Relaxed surfaces of SnMg2As2 (P-3m1)

Miller indices refer to the conventional cell with roughly a = 4.3 Å, c = 7.0 Å. A slab's termination, or an adsorbate's site, needn't be the most stable one. Unless it was free, the lattice is the bulk crystal's, which may come from another functional.

A (0001) slab (8 As, 8 Mg and 4 Sn atoms), relaxed in r2SCAN+rVV10:
20
Lattice="4.3977 0 0 0 7.6171 0 0 0 28.3606" pbc="T T F"
Sn 0 7.462 7.471
As 2.199 1.136 8.886
As 0 5.2 9.007
Mg 0 2.657 9.476
Mg 2.199 6.265 9.821
Mg 2.199 1.261 11.601
Mg 0 5.117 11.693
As 0 2.545 12.217
As 2.199 6.371 12.544
Sn 2.199 3.839 14.13
Sn 0 7.586 14.231
As 0 5.055 15.817
As 2.199 1.263 16.144
Mg 2.199 6.309 16.668
Mg 0 2.547 16.76
Mg 0 5.16 18.539
Mg 2.199 1.152 18.885
As 2.199 6.225 19.353
As 0 2.673 19.475
Sn 2.199 3.963 20.889

A (0001) slab (4 As, 4 Mg and 2 Sn atoms), relaxed in r2SCAN+rVV10:
10
Lattice="4.3977 0 0 -2.1989 3.8086 0 0 0 26.4034" pbc="T T F"
Mg 2.199 1.27 7.349
As 0 2.539 7.811
Sn 0 0 9.683
As 2.199 1.27 11.47
Mg 0 2.539 12.215
Mg 2.199 1.27 14.188
As 0 2.539 14.934
Sn 0 0 16.721
As 2.199 1.27 18.593
Mg 0 2.539 19.054
